Relaxed crystal structures

Li2ZnSiS4 (Pmn21), relaxed in r2SCAN+rVV10:
{"group": "Pmn2_1", "cell": {"a": 7.304, "b": 6.769, "c": 6.162}, "sites": [["Li", "4b", 0.2538, 0.3329, 0], ["Zn", "2a", 0, 0.8557, -0.0004], ["Si", "2a", 0, 0.1646, 0.5006], ["S", "2a", 0, 0.1668, 0.8462], ["S", "2a", 0, 0.8713, 0.3792], ["S", "4b", 0.2365, 0.3223, 0.3907]]}

Li2CdSiS4 (I-42m), relaxed in r2SCAN+rVV10:
{"group": "I-42m", "cell": {"a": 5.824, "c": 8.93}, "sites": [["Li", "4c", 0, 0.5, 0], ["Cd", "2b", 0, 0, 0.5], ["Si", "2a", 0, 0, 0], ["S", "8i", 0.214, 0.214, 0.1369]]}

Ag2SiS3 (C2/m), relaxed in r2SCAN+rVV10:
{"group": "C2/m", "cell": {"a": 7.051, "b": 11.381, "c": 6.435, "beta": 94.56}, "sites": [["Ag", "8j", 0.1683, 0.3524, 0.3683], ["Si", "4i", 0.1837, 0, 0.1431], ["S", "4i", 0.8802, 0, 0.1988], ["S", "8j", 0.3183, 0.1571, 0.2285]]}

NaLi10Ca4NbSi4S20 (I222), relaxed in r2SCAN+rVV10:
{"group": "I222", "cell": {"a": 32.301, "b": 6.453, "c": 7.486}, "sites": [["Li", "4j", 0, 0.5, 0.2691], ["Li", "8k", 0.2005, 0.4994, 0.2527], ["Li", "8k", 0.3982, 0.4961, 0.2384], ["Na", "2c", 0, 0, 0.5], ["Ca", "4f", 0.2011, 0, 0.5], ["Ca", "4f", 0.3967, 0, 0.5], ["Nb", "2a", 0, 0, 0], ["Si", "4e", 0.2005, 0, 0], ["Si", "4e", 0.3988, 0, 0], ["S", "8k", 0.0419, 0.2065, 0.1664], ["S", "8k", 0.2388, 0.1927, 0.1608], ["S", "8k", 0.4367, 0.1886, 0.1653], ["S", "8k", 0.6402, 0.1959, 0.1564], ["S", "8k", 0.8377, 0.1932, 0.1606]]}

NaLiHgSiS4 (I-4), relaxed in r2SCAN+rVV10:
{"group": "I-4", "cell": {"a": 6.098, "c": 9.366}, "sites": [["Na", "2b", 0, 0, 0.5], ["Li", "2c", 0, 0.5, 0.25], ["Hg", "2d", 0, 0.5, 0.75], ["Si", "2a", 0, 0, 0], ["S", "8g", 0.1967, 0.2164, 0.1234]]}

Li10Ca5SnSi4S20 (I222), relaxed in r2SCAN+rVV10:
{"group": "I222", "cell": {"a": 32.218, "b": 6.444, "c": 7.497}, "sites": [["Li", "4j", 0, 0.5, 0.2622], ["Li", "8k", 0.2006, 0.5018, 0.2515], ["Li", "8k", 0.398, 0.5023, 0.2424], ["Ca", "2c", 0, 0, 0.5], ["Ca", "4f", 0.2008, 0, 0.5], ["Ca", "4f", 0.3984, 0, 0.5], ["Sn", "2a", 0, 0, 0], ["Si", "4e", 0.2002, 0, 0], ["Si", "4e", 0.3991, 0, 0], ["S", "8k", 0.0427, 0.212, 0.1804], ["S", "8k", 0.2386, 0.1938, 0.16], ["S", "8k", 0.4375, 0.1964, 0.1598], ["S", "8k", 0.6403, 0.1912, 0.1583], ["S", "8k", 0.8381, 0.1924, 0.1611]]}

Li10Ca4CdSi5S20 (I222), relaxed in r2SCAN+rVV10:
{"group": "I222", "cell": {"a": 31.632, "b": 6.327, "c": 7.594}, "sites": [["Li", "4j", 0, 0.5, 0.2527], ["Li", "8k", 0.1999, 0.5028, 0.2502], ["Li", "8k", 0.4011, 0.503, 0.2479], ["Cd", "2c", 0, 0, 0.5], ["Ca", "4f", 0.1993, 0, 0.5], ["Ca", "4f", 0.4005, 0, 0.5], ["Si", "2a", 0, 0, 0], ["Si", "4e", 0.1995, 0, 0], ["Si", "4e", 0.4018, 0, 0], ["S", "8k", 0.0394, 0.1987, 0.1542], ["S", "8k", 0.2387, 0.1974, 0.1567], ["S", "8k", 0.4411, 0.2051, 0.1505], ["S", "8k", 0.638, 0.1896, 0.1611], ["S", "8k", 0.8396, 0.1931, 0.1605]]}

Li12Ca6PbSi5S24 (P222), relaxed in r2SCAN+rVV10:
{"group": "P222", "cell": {"a": 19.342, "b": 6.447, "c": 7.502}, "sites": [["Li", "2s", 0, 0.5, 0.265], ["Li", "4u", 0.1713, 0.9973, 0.7408], ["Li", "4u", 0.3352, 0.5015, 0.2509], ["Li", "2r", 0.5, 0, 0.2486], ["Ca", "1d", 0, 0, 0.5], ["Ca", "2k", 0.1705, 0.5, 0], ["Ca", "2j", 0.3358, 0, 0.5], ["Ca", "1e", 0.5, 0.5, 0], ["Pb", "1a", 0, 0, 0], ["Si", "2l", 0.1691, 0.5, 0.5], ["Si", "2i", 0.3347, 0, 0], ["Si", "1h", 0.5, 0.5, 0.5], ["S", "4u", 0.0736, 0.2183, 0.1873], ["S", "4u", 0.1052, 0.303, 0.6602], ["S", "4u", 0.2351, 0.691, 0.6573], ["S", "4u", 0.2709, 0.8075, 0.1608], ["S", "4u", 0.3987, 0.1933, 0.16], ["S", "4u", 0.5637, 0.6933, 0.6605]]}

NaLi10Ca4NbSi4S20 (I-42m), relaxed in r2SCAN+rVV10:
{"group": "I-42m", "cell": {"a": 6.403, "c": 38.198}, "sites": [["Li", "8h", 0, 0.5, 0.0546], ["Li", "8h", 0, 0.5, 0.1517], ["Li", "4d", 0, 0.5, 0.25], ["Na", "2b", 0, 0, 0.5], ["Ca", "4e", 0, 0, 0.1056], ["Ca", "4e", 0, 0, 0.2989], ["Nb", "2a", 0, 0, 0], ["Si", "4e", 0, 0, 0.2016], ["Si", "4e", 0, 0, 0.3973], ["S", "8i", 0.2041, 0.2041, 0.0347], ["S", "8i", 0.194, 0.194, 0.2328], ["S", "8i", 0.2002, 0.2002, 0.4267], ["S", "8i", 0.1939, 0.1939, 0.6344], ["S", "8i", 0.1937, 0.1937, 0.8298]]}

NaLi10Ca4NbSi4S20 (C2), relaxed in r2SCAN+rVV10:
{"group": "I2", "cell": {"a": 7.576, "b": 32.174, "c": 6.424, "beta": 90.08}, "sites": [["Nb", "2a", 0, -0.0003, 0], ["Si", "2a", 0, 0.2015, 0], ["Si", "2a", 0, 0.4001, 0], ["Si", "2a", 0, 0.6006, 0], ["Si", "2a", 0, 0.8005, 0], ["Ca", "2b", 0.5, 0.002, 0], ["Ca", "2b", 0.5, 0.1998, 0], ["Ca", "2b", 0.5, 0.3955, 0], ["Na", "2b", 0.5, 0.6087, 0], ["Ca", "2b", 0.5, 0.7976, 0], ["Li", "4c", 0.2642, 0.0013, 0.5003], ["Li", "4c", 0.2525, 0.1999, 0.4995], ["Li", "4c", 0.2523, 0.7993, 0.4979], ["Li", "4c", 0.239, 0.3981, 0.4979], ["Li", "4c", 0.2436, 0.6035, 0.5059], ["S", "4c", 0.177, 0.0403, 0.1962], ["S", "4c", 0.1667, 0.958, 0.7899], ["S", "4c", 0.1558, 0.2401, 0.1988], ["S", "4c", 0.1594, 0.7624, 0.8073], ["S", "4c", 0.1549, 0.4391, 0.198], ["S", "4c", 0.1506, 0.5607, 0.7996], ["S", "4c", 0.1529, 0.6397, 0.1959], ["S", "4c", 0.1587, 0.361, 0.8096], ["S", "4c", 0.1587, 0.8393, 0.1943], ["S", "4c", 0.1663, 0.1643, 0.8127]]}

NaLi10Ca4NbSi4S20 (I222), relaxed in r2SCAN+rVV10:
{"group": "I222", "cell": {"a": 32.269, "b": 6.446, "c": 7.413}, "sites": [["Li", "2d", 0, 0.5, 0], ["Li", "2b", 0.5, 0, 0], ["Li", "8k", 0.2004, 0.5001, 0.2541], ["Li", "8k", 0.3998, 0.4972, 0.2385], ["Na", "2c", 0, 0, 0.5], ["Ca", "4f", 0.2006, 0, 0.5], ["Ca", "4f", 0.3952, 0, 0.5], ["Nb", "2a", 0, 0, 0], ["Si", "4e", 0.2002, 0, 0], ["Si", "4e", 0.3996, 0, 0], ["S", "8k", 0.0407, 0.2163, 0.1652], ["S", "8k", 0.2386, 0.1935, 0.161], ["S", "8k", 0.4385, 0.1869, 0.164], ["S", "8k", 0.6397, 0.1947, 0.159], ["S", "8k", 0.8381, 0.1918, 0.1635]]}
